Relaxed surfaces of IrN2 (P21/c)

Miller indices refer to the conventional cell with roughly a = 4.9 Å, b = 4.9 Å, c = 4.9 Å, beta = 108.3°. A slab's termination, or an adsorbate's site, needn't be the most stable one. Unless it was free, the lattice is the bulk crystal's, which may come from another functional.

A (100) slab (12 Ir and 24 N atoms), relaxed in r2SCAN:
36
Lattice="4.8368 0 0 0 4.8987 0 0 0 26.7631" pbc="T T F"
N 2.426 0.459 7.38
N 0.007 1.991 7.38
N 3.952 2.906 7.526
N 1.534 4.443 7.526
Ir 4.393 0.023 7.637
Ir 1.975 2.427 7.637
N 3.74 0.43 9.658
N 1.321 2.019 9.658
Ir 0.838 0.017 9.995
Ir 3.257 2.433 9.996
N 0.413 2.928 10.172
N 2.832 4.42 10.172
N 0.404 0.47 11.933
N 2.823 1.979 11.933
Ir 2.367 0.002 12.166
Ir 4.785 2.447 12.166
N 1.931 2.884 12.566
N 4.349 4.464 12.566
N 2.307 0.434 14.197
N 4.725 2.015 14.197
Ir 1.871 2.451 14.597
Ir 4.289 4.897 14.597
N 3.834 2.92 14.83
N 1.415 4.428 14.83
N 3.824 0.479 16.591
N 1.406 1.971 16.591
Ir 3.399 2.466 16.768
Ir 0.981 4.882 16.768
N 0.498 2.88 17.105
N 2.917 4.468 17.105
Ir 4.682 2.472 19.126
Ir 2.263 4.875 19.126
N 0.285 0.456 19.237
N 2.704 1.993 19.237
N 1.812 2.908 19.383
N 4.23 4.44 19.383

A (100) slab (12 Ir and 24 N atoms), relaxed in r2SCAN:
36
Lattice="4.8771 0 0 0 4.8987 0 0 0 26.4167" pbc="T T F"
N 0.762 0.457 7.226
N 3.2 1.992 7.226
N 2.303 2.904 7.375
N 4.742 4.444 7.375
Ir 2.745 0.024 7.476
Ir 0.306 2.425 7.476
N 2.106 0.428 9.494
N 4.545 2.021 9.494
Ir 4.056 0.016 9.827
Ir 1.618 2.433 9.827
N 3.628 2.927 10.005
N 1.19 4.421 10.005
N 3.621 0.468 11.763
N 1.183 1.981 11.763
Ir 0.721 0.003 11.994
Ir 3.16 2.447 11.994
N 0.281 2.883 12.391
N 2.719 4.465 12.391
N 0.661 0.433 14.026
N 3.1 2.016 14.026
Ir 0.221 2.452 14.422
Ir 2.659 4.896 14.422
N 2.198 2.917 14.654
N 4.636 4.431 14.654
N 2.191 0.477 16.412
N 4.629 1.972 16.412
Ir 1.763 2.465 16.59
Ir 4.201 4.883 16.59
N 3.713 2.878 16.923
N 1.275 4.47 16.923
Ir 3.075 2.473 18.94
Ir 0.636 4.875 18.94
N 3.516 0.455 19.042
N 1.077 1.995 19.042
N 0.181 2.906 19.191
N 2.619 4.442 19.191

A (101) slab (16 Ir and 32 N atoms), relaxed in r2SCAN:
48
Lattice="4.8987 0 0 0 7.8597 0 0 0 25.65" pbc="T T F"
N 2.009 7.274 7.321
N 2.932 0.293 7.357
Ir 4.896 7.708 7.473
N 0.507 1.692 8.034
N 4.43 5.863 8.022
Ir 2.493 1.962 8.376
N 4.482 2.398 8.572
N 0.452 5.187 8.567
Ir 2.432 5.74 8.579
N 2.03 3.235 9.939
Ir 0.022 3.803 9.898
N 2.937 4.299 9.904
N 2.83 0.583 9.993
N 1.949 7.388 10.023
Ir 4.868 0.023 10.059
Ir 2.453 5.851 11.242
N 0.455 5.271 11.328
N 4.454 6.345 11.325
N 4.43 2.49 11.45
N 0.421 1.448 11.479
Ir 2.424 1.961 11.518
Ir 4.887 7.753 12.739
N 2.912 0.401 12.811
N 1.987 3.454 12.839
N 2.881 4.552 12.84
N 2.018 7.163 12.81
Ir 0.012 3.962 12.911
Ir 2.475 1.894 14.132
N 0.469 1.366 14.2
N 4.478 2.407 14.171
N 0.444 5.37 14.325
N 4.444 6.444 14.322
Ir 2.445 5.864 14.408
Ir 0.03 3.832 15.591
N 2.95 4.327 15.627
N 2.868 0.621 15.711
N 2.069 3.272 15.657
N 1.962 7.416 15.746
Ir 4.876 0.053 15.752
N 0.416 1.457 17.078
Ir 2.467 5.975 17.071
N 4.447 6.528 17.083
Ir 2.406 1.893 17.274
N 4.391 2.164 17.616
N 0.468 5.852 17.628
Ir 0.003 4.007 18.177
N 1.967 3.563 18.293
N 2.889 4.441 18.329
